Relaxed structures from a DFT study of these cases:
- isopropanol adsorbed on amorphous Al2O3 with 7.2 OH per nm²
- the reaction iPrOH → OiPr* + H* (by O-H scission; iPrOH = isopropanol) on amorphous Al2O3 with 7.2 OH per nm²
- the reaction OH* + iPrOH → OiPr* + H2O (iPrOH = isopropanol) on amorphous Al2O3 with 7.2 OH per nm²

They can include metastable forms and reference structures, such as a clean host or a free molecule. Learned potentials proposed many of the starting structures, and made any amorphous part.

A slab (Al36C3H22O62), relaxed in r2SCAN+rVV10 with the first 52 atoms held:
123
Lattice="10.3634 0 0 -0.0736 10.699 0 0 0 30" pbc="T T F"
H 0.559 4.656 6
H 9.607 0.713 6.198
H 5.632 10.403 6.731
O 0.467 5.129 6.828
O 9.748 10.666 6.761
H 9.216 6.821 7.071
O 5.081 10.394 7.52
H 5.85 3.325 7.611
H 1.074 0.032 7.696
O 8.667 6.339 7.703
O 9.895 2.857 7.856
O 7.309 9.059 7.923
O 7.394 1.112 8.008
O 5.21 2.731 8.013
O 2.407 3.369 8.13
Al 9.449 4.684 8.081
Al 1.776 5.05 8.104
O 2.843 6.349 8.106
Al 8.641 10.293 8.097
O 1.708 0.529 8.281
Al 1.059 2.227 8.485
Al 5.694 1.061 8.626
O 7.882 4.029 8.639
O 9.609 8.793 8.656
Al 8.473 2.212 8.85
Al 5.698 9.097 8.78
Al 8.071 7.672 8.858
O 3.776 9.044 9.201
Al 3.864 3.176 9.336
O 0.419 4.942 9.326
O 9.387 0.712 9.424
Al 3.141 7.388 9.432
O 4.031 1.361 9.509
O 6.329 7.542 9.528
Al 2.936 10.63 9.5
O 5.972 10.427 9.972
Al 6.879 4.149 10.114
O 0.801 2.328 10.245
O 5.134 4.168 10.174
Al 10.305 8.272 10.16
O 1.593 7.613 10.329
O 9.011 7.104 10.36
O 7.605 2.534 10.503
O 2.728 4.054 10.619
Al 0.226 0.58 10.739
O 4.096 6.629 10.674
Al 0.954 4.024 10.782
O 1.936 10.629 10.955
O 7.274 5.504 11.122
Al 5.875 6.843 11.183
O 9.971 9.604 11.252
Al 4.009 4.947 11.604
Al 5.883 10.118 11.642
Al 8.887 5.931 11.728
O 10.066 4.551 11.963
Al 8.015 1.814 12.089
Al 1.996 7.277 12.076
O 9.737 1.319 12.2
O 6.368 8.449 12.201
O 4.385 10.547 12.504
O 6.875 0.555 12.585
O 2.482 5.653 12.566
O 5.235 5.973 12.612
O 0.288 7.438 12.669
Al 2.55 10.399 12.681
O 4.501 3.587 12.783
Al 10.102 9.141 12.902
O 2.759 8.531 13.059
O 7.636 3.113 13.186
O 2.304 1.443 13.298
O 8.626 5.931 13.546
O 0.895 10.241 13.525
Al 0.382 1.23 13.71
Al 3.519 2.548 13.787
Al 6.026 3.346 13.779
Al 9.662 4.348 13.849
Al 7.079 8.492 13.88
Al 5.372 0.231 14.038
O 8.825 8.626 13.959
Al 2.263 5.394 14.294
Al 5.169 6.147 14.311
O 0.23 2.888 14.393
Al 9.962 7.031 14.436
O 5.072 1.913 14.49
O 0.564 5.506 14.558
H 1.605 3.336 14.787
O 2.582 3.707 14.792
O 6.501 7.153 14.837
O 6.628 9.982 14.798
O 9.407 0.845 14.914
O 6.019 4.705 14.903
O 3.518 6.54 14.881
Al 2.871 8.334 14.922
O 3.902 9.985 14.912
O 1.025 8.036 15.159
Al 7.619 5.627 15.326
O 8.651 4.138 15.387
Al 8.05 10.637 15.672
Al 9.252 2.495 15.789
H 3.934 10.027 15.885
O 8.949 6.814 15.962
H 0.931 8.184 16.109
H 8.658 7.68 16.325
O 7.643 1.557 16.374
O 3.035 8.55 16.7
O 8.449 9.423 16.856
H 6.266 3.704 17.047
H 7.27 1.692 17.245
O 7.085 5.567 17.221
H 3.334 7.803 17.217
O 10.059 2.453 17.329
H 4.474 5.357 17.354
H 0.46 3.011 17.464
H 9.112 9.667 17.505
H 7.899 5.746 17.709
C 6.36 4.449 17.838
C 4.99 4.953 18.227
H 8.16 3.562 18.648
H 4.389 4.133 18.625
C 7.179 3.91 18.988
H 5.065 5.733 18.987
H 6.659 3.07 19.453
H 7.313 4.673 19.761

A slab (Al36C3H22O62), relaxed in r2SCAN+rVV10 with the first 52 atoms held:
123
Lattice="10.3634 0 0 -0.0736 10.699 0 0 0 30" pbc="T T F"
H 0.559 4.656 6
H 9.607 0.713 6.198
H 5.632 10.403 6.731
O 0.467 5.129 6.828
O 9.748 10.666 6.761
H 9.216 6.821 7.071
O 5.081 10.394 7.52
H 5.85 3.325 7.611
H 1.074 0.032 7.696
O 8.667 6.339 7.703
O 9.895 2.857 7.856
O 7.309 9.059 7.923
O 7.394 1.112 8.008
O 5.21 2.731 8.013
O 2.407 3.369 8.13
Al 9.449 4.684 8.081
Al 1.776 5.05 8.104
O 2.843 6.349 8.106
Al 8.641 10.293 8.097
O 1.708 0.529 8.281
Al 1.059 2.227 8.485
Al 5.694 1.061 8.626
O 7.882 4.029 8.639
O 9.609 8.793 8.656
Al 8.473 2.212 8.85
Al 5.698 9.097 8.78
Al 8.071 7.672 8.858
O 3.776 9.044 9.201
Al 3.864 3.176 9.336
O 0.419 4.942 9.326
O 9.387 0.712 9.424
Al 3.141 7.388 9.432
O 4.031 1.361 9.509
O 6.329 7.542 9.528
Al 2.936 10.63 9.5
O 5.972 10.427 9.972
Al 6.879 4.149 10.114
O 0.801 2.328 10.245
O 5.134 4.168 10.174
Al 10.305 8.272 10.16
O 1.593 7.613 10.329
O 9.011 7.104 10.36
O 7.605 2.534 10.503
O 2.728 4.054 10.619
Al 0.226 0.58 10.739
O 4.096 6.629 10.674
Al 0.954 4.024 10.782
O 1.936 10.629 10.955
O 7.274 5.504 11.122
Al 5.875 6.843 11.183
O 9.971 9.604 11.252
Al 4.009 4.947 11.604
Al 8.885 5.936 11.698
Al 5.936 10.132 11.653
O 10.055 4.559 11.959
Al 8.043 1.812 12.074
Al 1.971 7.27 12.085
O 9.774 1.356 12.193
O 6.364 8.425 12.178
O 7.049 0.471 12.535
O 4.427 10.525 12.511
O 2.45 5.644 12.556
O 5.232 5.96 12.619
O 0.249 7.453 12.7
Al 2.567 10.385 12.733
O 4.494 3.572 12.783
Al 10.058 9.155 12.904
O 2.746 8.504 13.071
O 7.619 3.098 13.188
O 2.282 1.46 13.265
O 8.608 5.939 13.514
O 0.875 10.225 13.533
Al 0.416 1.215 13.674
Al 3.457 2.598 13.831
Al 5.997 3.315 13.775
Al 9.682 4.382 13.81
Al 7.015 8.503 13.854
O 8.768 8.686 13.993
Al 5.162 0.191 14.139
O 0.282 2.917 14.335
Al 2.253 5.356 14.298
Al 5.113 6.123 14.322
O 5.035 1.903 14.498
O 0.54 5.533 14.549
Al 9.954 7.059 14.479
H 1.242 3.256 14.666
O 2.575 3.737 14.799
O 6.474 7.133 14.797
O 6.479 9.967 14.78
O 3.5 10.175 14.804
O 9.393 0.891 14.871
O 6.04 4.698 14.918
O 3.476 6.545 14.866
Al 2.82 8.34 14.949
Al 7.63 5.626 15.084
O 0.967 8.072 15.229
O 8.657 4.138 15.351
Al 8.003 10.618 15.546
H 3.068 10.684 15.539
Al 9.159 2.48 15.77
O 8.835 6.747 15.942
H 0.769 8.445 16.096
O 7.611 1.533 16.301
H 8.539 7.594 16.338
O 2.31 1.068 16.589
H 1.403 1.446 16.675
O 3.201 8.52 16.665
O 8.459 9.413 16.723
H 6.865 1.779 16.848
H 4.812 1.595 16.997
O 10.268 2.376 17.12
H 3.239 7.7 17.157
H 4.464 10.581 17.436
H 0.192 3.201 17.514
H 8.658 9.7 17.615
C 4.389 0.921 17.747
C 2.909 1.212 17.892
H 2.777 2.258 18.201
H 2.282 9.955 18.554
H 4.901 1.074 18.699
C 2.224 0.289 18.882
H 1.159 0.52 18.935
H 2.652 0.405 19.881

A slab (Al36C3H22O62), relaxed in r2SCAN+rVV10 with the first 52 atoms held:
123
Lattice="10.3634 0 0 -0.0736 10.699 0 0 0 30" pbc="T T F"
H 0.559 4.656 6
H 9.607 0.713 6.198
H 5.632 10.403 6.731
O 0.467 5.129 6.828
O 9.748 10.666 6.761
H 9.216 6.821 7.071
O 5.081 10.394 7.52
H 5.85 3.325 7.611
H 1.074 0.032 7.696
O 8.667 6.339 7.703
O 9.895 2.857 7.856
O 7.309 9.059 7.923
O 7.394 1.112 8.008
O 5.21 2.731 8.013
O 2.407 3.369 8.13
Al 9.449 4.684 8.081
Al 1.776 5.05 8.104
O 2.843 6.349 8.106
Al 8.641 10.293 8.097
O 1.708 0.529 8.281
Al 1.059 2.227 8.485
Al 5.694 1.061 8.626
O 7.882 4.029 8.639
O 9.609 8.793 8.656
Al 8.473 2.212 8.85
Al 5.698 9.097 8.78
Al 8.071 7.672 8.858
O 3.776 9.044 9.201
Al 3.864 3.176 9.336
O 0.419 4.942 9.326
O 9.387 0.712 9.424
Al 3.141 7.388 9.432
O 4.031 1.361 9.509
O 6.329 7.542 9.528
Al 2.936 10.63 9.5
O 5.972 10.427 9.972
Al 6.879 4.149 10.114
O 0.801 2.328 10.245
O 5.134 4.168 10.174
Al 10.305 8.272 10.16
O 1.593 7.613 10.329
O 9.011 7.104 10.36
O 7.605 2.534 10.503
O 2.728 4.054 10.619
Al 0.226 0.58 10.739
O 4.096 6.629 10.674
Al 0.954 4.024 10.782
O 1.936 10.629 10.955
O 7.274 5.504 11.122
Al 5.875 6.843 11.183
O 9.971 9.604 11.252
Al 4.009 4.947 11.604
Al 5.88 10.124 11.638
Al 8.893 5.929 11.702
O 10.081 4.576 11.958
Al 8.013 1.818 12.094
Al 2.001 7.278 12.088
O 9.725 1.293 12.21
O 6.366 8.453 12.188
O 4.384 10.563 12.49
O 6.874 0.553 12.587
O 2.489 5.648 12.592
O 5.234 5.973 12.623
O 0.298 7.453 12.69
Al 2.553 10.422 12.681
O 4.514 3.574 12.755
Al 10.112 9.16 12.906
O 2.76 8.546 13.057
O 7.604 3.114 13.185
O 2.298 1.483 13.283
O 8.641 5.952 13.512
O 0.911 10.257 13.523
Al 0.397 1.247 13.727
Al 3.517 2.572 13.785
Al 6.007 3.363 13.785
Al 9.729 4.38 13.843
Al 7.075 8.521 13.861
Al 5.37 0.252 14.02
O 8.824 8.639 13.957
O 0.119 2.884 14.329
Al 2.274 5.395 14.33
Al 5.132 6.166 14.325
O 5.072 1.925 14.499
Al 9.97 7.071 14.462
O 0.577 5.541 14.586
O 6.498 7.162 14.796
O 6.609 9.986 14.785
O 2.867 3.826 14.879
O 6.035 4.738 14.924
O 3.5 6.606 14.893
Al 2.851 8.379 14.923
O 3.877 10.031 14.891
O 9.479 0.796 15.007
Al 7.65 5.66 15.088
O 0.995 8.083 15.182
O 8.635 4.201 15.371
Al 9.198 2.522 15.673
H 2.455 3.283 15.682
Al 8.026 10.651 15.668
O 8.858 6.791 15.943
H 3.88 10.121 15.859
H 0.886 8.333 16.108
O 7.583 1.62 16.2
H 8.553 7.636 16.335
H 6.788 1.967 16.603
O 2.147 2.231 16.599
O 3 8.642 16.699
H 1.184 2.346 16.932
O 8.345 9.432 16.868
H 4.021 1.837 17.241
O 10.078 2.562 17.223
H 3.2 7.887 17.251
H 8.943 9.653 17.583
C 3.057 2.09 17.702
H 9.975 3.403 17.675
H 3.51 4.205 17.766
H 2.533 0.019 18.028
C 3.193 3.41 18.444
C 2.602 0.951 18.593
H 2.235 3.692 18.889
H 1.621 1.182 19.016
H 3.929 3.331 19.246
H 3.305 0.804 19.415

A slab (Al36C3H22O62), relaxed in r2SCAN+rVV10 with the first 52 atoms held:
123
Lattice="10.3634 0 0 -0.0736 10.699 0 0 0 30" pbc="T T F"
H 0.559 4.656 6
H 9.607 0.713 6.198
H 5.632 10.403 6.731
O 0.467 5.129 6.828
O 9.748 10.666 6.761
H 9.216 6.821 7.071
O 5.081 10.394 7.52
H 5.85 3.325 7.611
H 1.074 0.032 7.696
O 8.667 6.339 7.703
O 9.895 2.857 7.856
O 7.309 9.059 7.923
O 7.394 1.112 8.008
O 5.21 2.731 8.013
O 2.407 3.369 8.13
Al 9.449 4.684 8.081
Al 1.776 5.05 8.104
O 2.843 6.349 8.106
Al 8.641 10.293 8.097
O 1.708 0.529 8.281
Al 1.059 2.227 8.485
Al 5.694 1.061 8.626
O 7.882 4.029 8.639
O 9.609 8.793 8.656
Al 8.473 2.212 8.85
Al 5.698 9.097 8.78
Al 8.071 7.672 8.858
O 3.776 9.044 9.201
Al 3.864 3.176 9.336
O 0.419 4.942 9.326
O 9.387 0.712 9.424
Al 3.141 7.388 9.432
O 4.031 1.361 9.509
O 6.329 7.542 9.528
Al 2.936 10.63 9.5
O 5.972 10.427 9.972
Al 6.879 4.149 10.114
O 0.801 2.328 10.245
O 5.134 4.168 10.174
Al 10.305 8.272 10.16
O 1.593 7.613 10.329
O 9.011 7.104 10.36
O 7.605 2.534 10.503
O 2.728 4.054 10.619
Al 0.226 0.58 10.739
O 4.096 6.629 10.674
Al 0.954 4.024 10.782
O 1.936 10.629 10.955
O 7.274 5.504 11.122
Al 5.875 6.843 11.183
O 9.971 9.604 11.252
Al 4.009 4.947 11.604
Al 5.883 10.119 11.642
Al 8.887 5.932 11.727
O 10.066 4.553 11.962
Al 8.013 1.816 12.091
Al 1.996 7.278 12.075
O 9.734 1.317 12.202
O 6.367 8.449 12.199
O 4.383 10.547 12.5
O 6.872 0.557 12.586
O 2.482 5.654 12.565
O 5.237 5.97 12.614
O 0.289 7.442 12.669
Al 2.549 10.399 12.681
O 4.501 3.587 12.787
Al 10.102 9.144 12.901
O 2.76 8.532 13.058
O 7.633 3.114 13.191
O 2.301 1.445 13.296
O 8.628 5.936 13.543
O 0.896 10.242 13.525
Al 0.38 1.23 13.712
Al 3.515 2.549 13.786
Al 6.024 3.343 13.79
Al 9.665 4.356 13.848
Al 7.078 8.49 13.876
Al 5.368 0.231 14.035
O 8.823 8.632 13.957
Al 2.264 5.395 14.293
Al 5.169 6.142 14.314
O 0.223 2.891 14.386
Al 9.962 7.037 14.432
O 5.065 1.91 14.493
O 0.566 5.512 14.557
H 1.601 3.338 14.787
O 2.578 3.708 14.791
O 6.503 7.149 14.831
O 6.619 9.977 14.794
O 9.414 0.84 14.925
O 6.007 4.697 14.926
O 3.519 6.541 14.881
Al 2.871 8.335 14.921
O 3.894 9.99 14.91
O 1.025 8.042 15.158
Al 7.631 5.638 15.34
O 8.659 4.152 15.389
Al 8.037 10.645 15.664
Al 9.247 2.501 15.78
H 3.927 10.037 15.881
O 8.946 6.825 15.954
H 0.924 8.205 16.104
O 7.62 1.58 16.315
H 8.655 7.683 16.331
O 3.041 8.553 16.698
O 8.42 9.441 16.868
H 7.089 1.783 17.083
H 6.236 4.855 17.194
O 6.93 5.525 17.161
H 3.295 7.791 17.216
O 10.06 2.437 17.315
H 0.433 3.028 17.47
H 9.083 9.696 17.513
H 8.665 5.886 18.131
C 7.653 5.617 18.432
H 8.195 3.529 18.508
H 7.015 7.656 18.675
C 7.65 4.264 19.105
C 7.025 6.727 19.246
H 6.624 3.927 19.291
H 5.999 6.472 19.522
H 8.147 4.332 20.075
H 7.595 6.887 20.163

A slab (Al36C3H22O62), relaxed in r2SCAN+rVV10 with the first 52 atoms held:
123
Lattice="10.3634 0 0 -0.0736 10.699 0 0 0 30" pbc="T T F"
H 0.559 4.656 6
H 9.607 0.713 6.198
H 5.632 10.403 6.731
O 0.467 5.129 6.828
O 9.748 10.666 6.761
H 9.216 6.821 7.071
O 5.081 10.394 7.52
H 5.85 3.325 7.611
H 1.074 0.032 7.696
O 8.667 6.339 7.703
O 9.895 2.857 7.856
O 7.309 9.059 7.923
O 7.394 1.112 8.008
O 5.21 2.731 8.013
O 2.407 3.369 8.13
Al 9.449 4.684 8.081
Al 1.776 5.05 8.104
O 2.843 6.349 8.106
Al 8.641 10.293 8.097
O 1.708 0.529 8.281
Al 1.059 2.227 8.485
Al 5.694 1.061 8.626
O 7.882 4.029 8.639
O 9.609 8.793 8.656
Al 8.473 2.212 8.85
Al 5.698 9.097 8.78
Al 8.071 7.672 8.858
O 3.776 9.044 9.201
Al 3.864 3.176 9.336
O 0.419 4.942 9.326
O 9.387 0.712 9.424
Al 3.141 7.388 9.432
O 4.031 1.361 9.509
O 6.329 7.542 9.528
Al 2.936 10.63 9.5
O 5.972 10.427 9.972
Al 6.879 4.149 10.114
O 0.801 2.328 10.245
O 5.134 4.168 10.174
Al 10.305 8.272 10.16
O 1.593 7.613 10.329
O 9.011 7.104 10.36
O 7.605 2.534 10.503
O 2.728 4.054 10.619
Al 0.226 0.58 10.739
O 4.096 6.629 10.674
Al 0.954 4.024 10.782
O 1.936 10.629 10.955
O 7.274 5.504 11.122
Al 5.875 6.843 11.183
O 9.971 9.604 11.252
Al 4.009 4.947 11.604
Al 5.896 10.12 11.64
Al 8.891 5.934 11.699
O 10.056 4.55 11.954
Al 8.016 1.816 12.086
Al 1.987 7.271 12.086
O 9.744 1.328 12.212
O 6.375 8.442 12.187
O 4.391 10.53 12.482
O 6.905 0.544 12.57
O 2.474 5.651 12.568
O 5.233 5.97 12.621
O 0.264 7.426 12.67
Al 2.556 10.393 12.699
O 4.511 3.567 12.764
Al 10.091 9.128 12.899
O 2.733 8.532 13.071
O 7.629 3.121 13.179
O 2.304 1.43 13.32
O 8.613 5.93 13.511
O 0.874 10.228 13.538
Al 0.396 1.209 13.712
Al 3.487 2.591 13.824
Al 6.007 3.329 13.775
Al 9.675 4.364 13.811
Al 7.056 8.499 13.866
Al 5.314 0.218 14.04
O 8.809 8.632 13.972
O 0.302 2.92 14.327
Al 2.268 5.357 14.311
Al 5.122 6.137 14.325
O 5.064 1.904 14.487
O 0.549 5.518 14.542
Al 9.959 7.043 14.464
H 1.236 3.25 14.657
O 2.63 3.743 14.798
O 6.486 7.138 14.803
O 6.593 9.979 14.773
O 9.399 0.924 14.939
O 6.039 4.709 14.916
O 3.488 6.574 14.879
O 3.817 10.01 14.89
Al 2.853 8.356 14.953
Al 7.636 5.628 15.089
O 0.977 8.062 15.187
O 8.646 4.135 15.341
Al 8.029 10.634 15.632
H 3.865 10.351 15.83
Al 9.128 2.504 15.867
O 8.851 6.736 15.941
H 0.767 8.444 16.048
H 8.571 7.583 16.346
O 7.583 1.529 16.356
H 2.352 1.075 16.711
O 3.019 8.501 16.744
O 8.519 9.396 16.754
H 6.84 1.734 16.926
H 4.213 2.71 16.979
H 2.912 7.685 17.235
O 10.128 2.528 17.269
O 4.08 0.137 17.388
H 0.109 3.377 17.548
H 3.659 9.915 17.481
C 2.986 1.052 17.613
H 8.736 9.643 17.654
C 3.587 2.423 17.826
H 2.797 3.169 17.922
H 1.699 10.276 18.611
H 4.191 2.427 18.738
C 2.139 0.592 18.783
H 1.277 1.25 18.895
H 2.73 0.597 19.702

A slab (Al36C3H20O61), relaxed in r2SCAN+rVV10 with the first 52 atoms held:
120
Lattice="10.3634 0 0 -0.0736 10.699 0 0 0 30" pbc="T T F"
H 0.559 4.656 6
H 9.607 0.713 6.198
H 5.632 10.403 6.731
O 0.467 5.129 6.828
O 9.748 10.666 6.761
H 9.216 6.821 7.071
O 5.081 10.394 7.52
H 5.85 3.325 7.611
H 1.074 0.032 7.696
O 8.667 6.339 7.703
O 9.895 2.857 7.856
O 7.309 9.059 7.923
O 7.394 1.112 8.008
O 5.21 2.731 8.013
O 2.407 3.369 8.13
Al 9.449 4.684 8.081
Al 1.776 5.05 8.104
O 2.843 6.349 8.106
Al 8.641 10.293 8.097
O 1.708 0.529 8.281
Al 1.059 2.227 8.485
Al 5.694 1.061 8.626
O 7.882 4.029 8.639
O 9.609 8.793 8.656
Al 8.473 2.212 8.85
Al 5.698 9.097 8.78
Al 8.071 7.672 8.858
O 3.776 9.044 9.201
Al 3.864 3.176 9.336
O 0.419 4.942 9.326
O 9.387 0.712 9.424
Al 3.141 7.388 9.432
O 4.031 1.361 9.509
O 6.329 7.542 9.528
Al 2.936 10.63 9.5
O 5.972 10.427 9.972
Al 6.879 4.149 10.114
O 0.801 2.328 10.245
O 5.134 4.168 10.174
Al 10.305 8.272 10.16
O 1.593 7.613 10.329
O 9.011 7.104 10.36
O 7.605 2.534 10.503
O 2.728 4.054 10.619
Al 0.226 0.58 10.739
O 4.096 6.629 10.674
Al 0.954 4.024 10.782
O 1.936 10.629 10.955
O 7.274 5.504 11.122
Al 5.875 6.843 11.183
O 9.971 9.604 11.252
Al 4.009 4.947 11.604
Al 5.888 10.123 11.642
Al 8.892 5.934 11.702
O 10.053 4.547 11.951
Al 8.015 1.819 12.088
Al 1.986 7.266 12.084
O 9.743 1.329 12.206
O 6.372 8.449 12.192
O 4.387 10.532 12.499
O 6.887 0.557 12.576
O 2.479 5.65 12.571
O 5.234 5.972 12.623
O 0.261 7.42 12.661
Al 2.552 10.393 12.688
O 4.521 3.564 12.762
Al 10.092 9.122 12.897
O 2.73 8.532 13.066
O 7.639 3.125 13.184
O 2.309 1.425 13.319
O 8.608 5.921 13.514
O 0.876 10.224 13.531
Al 0.399 1.205 13.7
Al 3.494 2.588 13.822
Al 6.015 3.334 13.78
Al 9.671 4.36 13.809
Al 7.058 8.502 13.873
Al 5.339 0.233 14.043
O 8.809 8.618 13.961
O 0.303 2.913 14.327
Al 2.265 5.356 14.317
Al 5.126 6.14 14.328
O 5.072 1.912 14.498
O 0.545 5.512 14.527
Al 9.954 7.035 14.461
H 1.24 3.25 14.658
O 2.626 3.737 14.786
O 6.487 7.143 14.81
O 6.613 9.99 14.783
O 9.398 0.916 14.911
O 6.047 4.712 14.919
O 3.49 6.572 14.885
Al 2.839 8.338 14.938
O 3.876 9.993 14.907
Al 7.643 5.622 15.101
O 0.974 8.044 15.173
O 8.663 4.131 15.357
Al 8.04 10.652 15.644
Al 9.19 2.509 15.853
O 8.852 6.739 15.942
H 3.871 10.079 15.877
H 0.822 8.369 16.069
H 8.566 7.584 16.346
O 7.619 1.561 16.358
O 2.984 8.634 16.696
O 8.488 9.414 16.777
H 2.465 2.139 16.861
H 0.552 0.548 16.965
H 6.938 1.805 16.984
O 10.242 2.493 17.209
H 2.997 7.894 17.301
H 8.936 9.652 17.591
C 0.615 1.389 17.682
C 2.084 1.761 17.812
H 2.678 0.895 18.117
H 2.203 2.556 18.553
H 9.339 0.686 18.911
C 0.041 0.915 19.011
H 0.563 0.027 19.378
H 0.133 1.706 19.758

A slab (Al36C3H20O61), relaxed in r2SCAN+rVV10 with the first 52 atoms held:
120
Lattice="10.3634 0 0 -0.0736 10.699 0 0 0 30" pbc="T T F"
H 0.559 4.656 6
H 9.607 0.713 6.198
H 5.632 10.403 6.731
O 0.467 5.129 6.828
O 9.748 10.666 6.761
H 9.216 6.821 7.071
O 5.081 10.394 7.52
H 5.85 3.325 7.611
H 1.074 0.032 7.696
O 8.667 6.339 7.703
O 9.895 2.857 7.856
O 7.309 9.059 7.923
O 7.394 1.112 8.008
O 5.21 2.731 8.013
O 2.407 3.369 8.13
Al 9.449 4.684 8.081
Al 1.776 5.05 8.104
O 2.843 6.349 8.106
Al 8.641 10.293 8.097
O 1.708 0.529 8.281
Al 1.059 2.227 8.485
Al 5.694 1.061 8.626
O 7.882 4.029 8.639
O 9.609 8.793 8.656
Al 8.473 2.212 8.85
Al 5.698 9.097 8.78
Al 8.071 7.672 8.858
O 3.776 9.044 9.201
Al 3.864 3.176 9.336
O 0.419 4.942 9.326
O 9.387 0.712 9.424
Al 3.141 7.388 9.432
O 4.031 1.361 9.509
O 6.329 7.542 9.528
Al 2.936 10.63 9.5
O 5.972 10.427 9.972
Al 6.879 4.149 10.114
O 0.801 2.328 10.245
O 5.134 4.168 10.174
Al 10.305 8.272 10.16
O 1.593 7.613 10.329
O 9.011 7.104 10.36
O 7.605 2.534 10.503
O 2.728 4.054 10.619
Al 0.226 0.58 10.739
O 4.096 6.629 10.674
Al 0.954 4.024 10.782
O 1.936 10.629 10.955
O 7.274 5.504 11.122
Al 5.875 6.843 11.183
O 9.971 9.604 11.252
Al 4.009 4.947 11.604
Al 5.878 10.12 11.641
Al 8.893 5.928 11.706
O 10.069 4.557 11.956
Al 8.003 1.817 12.093
Al 1.993 7.279 12.081
O 9.723 1.311 12.201
O 6.367 8.453 12.197
O 4.38 10.547 12.5
O 6.868 0.555 12.585
O 2.481 5.654 12.568
O 5.237 5.973 12.619
O 0.285 7.44 12.675
Al 2.548 10.401 12.685
O 4.488 3.603 12.813
Al 10.099 9.142 12.902
O 2.752 8.533 13.068
O 7.599 3.119 13.174
O 2.301 1.445 13.294
O 8.629 5.93 13.514
O 0.892 10.242 13.523
Al 0.376 1.229 13.711
Al 3.504 2.55 13.804
Al 6.01 3.347 13.808
Al 9.71 4.353 13.832
Al 7.074 8.518 13.876
Al 5.362 0.237 14.035
O 8.822 8.619 13.958
O 0.22 2.89 14.349
Al 2.262 5.399 14.301
Al 5.149 6.154 14.322
O 5.06 1.914 14.503
Al 9.961 7.053 14.461
O 0.563 5.529 14.55
O 2.586 3.72 14.811
O 6.502 7.154 14.804
O 6.621 9.997 14.794
O 9.43 0.837 14.948
H 1.631 3.346 14.865
O 6.042 4.727 14.934
O 3.506 6.554 14.883
Al 2.86 8.347 14.936
O 3.886 10.002 14.907
Al 7.662 5.631 15.105
O 1.001 8.056 15.182
O 8.654 4.154 15.356
Al 8.035 10.66 15.69
Al 9.272 2.522 15.778
O 8.863 6.763 15.942
H 3.903 10.081 15.877
H 1.619 0.81 16.135
H 0.881 8.296 16.11
O 7.655 1.597 16.339
H 8.562 7.607 16.341
O 3.044 8.581 16.697
O 8.392 9.392 16.825
H 7.032 1.876 17.01
H 2.481 2.033 17.098
C 1.825 1.159 17.153
O 10.235 2.581 17.208
H 3.145 7.818 17.264
H 8.898 9.588 17.615
H 2.345 0.347 17.668
H 10.252 0.632 17.889
C 0.529 1.538 17.867
C 0.799 1.948 19.306
H 1.441 2.832 19.318
H 10.228 2.202 19.807
H 1.293 1.148 19.863

A slab (Al36C3H22O62), relaxed in r2SCAN+rVV10 with the first 52 atoms held:
123
Lattice="10.3634 0 0 -0.0736 10.699 0 0 0 30" pbc="T T F"
H 0.559 4.656 6
H 9.607 0.713 6.199
H 5.632 10.403 6.731
O 0.467 5.129 6.829
O 9.748 10.666 6.761
H 9.216 6.821 7.071
O 5.081 10.394 7.52
H 5.85 3.325 7.611
H 1.074 0.032 7.696
O 8.667 6.339 7.703
O 9.895 2.857 7.856
O 7.309 9.059 7.923
O 7.394 1.112 8.008
O 5.21 2.731 8.013
O 2.407 3.369 8.13
Al 9.449 4.684 8.081
Al 1.776 5.05 8.104
O 2.843 6.349 8.106
Al 8.641 10.293 8.097
O 1.708 0.529 8.281
Al 1.059 2.227 8.485
Al 5.694 1.061 8.626
O 7.882 4.029 8.639
O 9.609 8.793 8.656
Al 8.473 2.212 8.85
Al 5.698 9.097 8.78
Al 8.071 7.672 8.858
O 3.776 9.044 9.201
Al 3.864 3.176 9.336
O 0.419 4.942 9.326
O 9.387 0.712 9.424
Al 3.141 7.388 9.432
O 4.031 1.361 9.509
O 6.329 7.542 9.528
Al 2.936 10.63 9.5
O 5.972 10.427 9.972
Al 6.879 4.149 10.114
O 0.801 2.328 10.245
O 5.134 4.168 10.174
Al 10.305 8.272 10.16
O 1.593 7.613 10.329
O 9.011 7.104 10.36
O 7.605 2.534 10.503
O 2.728 4.054 10.619
Al 0.226 0.58 10.739
O 4.096 6.629 10.674
Al 0.954 4.024 10.781
O 1.936 10.629 10.955
O 7.274 5.504 11.122
Al 5.875 6.843 11.183
O 9.971 9.604 11.252
Al 4.009 4.947 11.604
Al 5.896 10.122 11.644
Al 8.884 5.938 11.722
O 10.047 4.543 11.955
Al 8.029 1.817 12.084
Al 1.994 7.265 12.079
O 9.755 1.327 12.211
O 6.376 8.447 12.199
O 4.396 10.536 12.505
O 6.896 0.56 12.577
O 2.479 5.647 12.568
O 5.235 5.971 12.611
O 0.273 7.425 12.664
Al 2.56 10.394 12.684
O 4.522 3.556 12.751
Al 10.096 9.126 12.897
O 2.748 8.53 13.053
O 7.675 3.124 13.19
O 2.313 1.428 13.326
O 8.605 5.933 13.542
O 0.89 10.219 13.532
Al 0.412 1.201 13.706
Al 3.506 2.588 13.828
Al 6.031 3.337 13.754
Al 9.612 4.355 13.817
Al 7.07 8.483 13.881
Al 5.355 0.231 14.047
O 8.819 8.636 13.967
Al 2.266 5.347 14.308
Al 5.155 6.133 14.311
O 0.287 2.903 14.371
Al 9.967 7.015 14.437
O 5.088 1.914 14.491
O 0.544 5.481 14.529
H 1.23 3.254 14.657
O 2.63 3.731 14.803
O 6.488 7.148 14.841
O 6.627 9.984 14.791
O 9.411 0.905 14.916
O 6.032 4.696 14.884
O 3.512 6.55 14.874
Al 2.866 8.317 14.917
O 3.893 9.978 14.91
O 1.021 8.014 15.162
Al 7.606 5.624 15.319
O 8.655 4.12 15.382
Al 8.066 10.624 15.64
Al 9.199 2.494 15.859
H 3.898 10.023 15.883
O 8.943 6.796 15.957
H 0.944 8.135 16.118
H 8.662 7.664 16.322
O 7.651 1.523 16.405
O 3.01 8.549 16.701
O 8.488 9.419 16.823
H 6.244 3.684 17.029
H 7.178 1.642 17.228
O 7.074 5.544 17.213
H 3.401 7.834 17.202
O 10.085 2.484 17.344
H 4.445 5.326 17.276
H 0.503 3.03 17.426
H 9.138 9.672 17.481
H 7.887 5.706 17.708
C 6.324 4.433 17.818
C 4.947 4.946 18.167
H 4.34 4.133 18.57
H 8.101 3.55 18.686
H 5.008 5.742 18.913
C 7.111 3.9 18.994
H 6.577 3.063 19.449
H 7.223 4.669 19.764
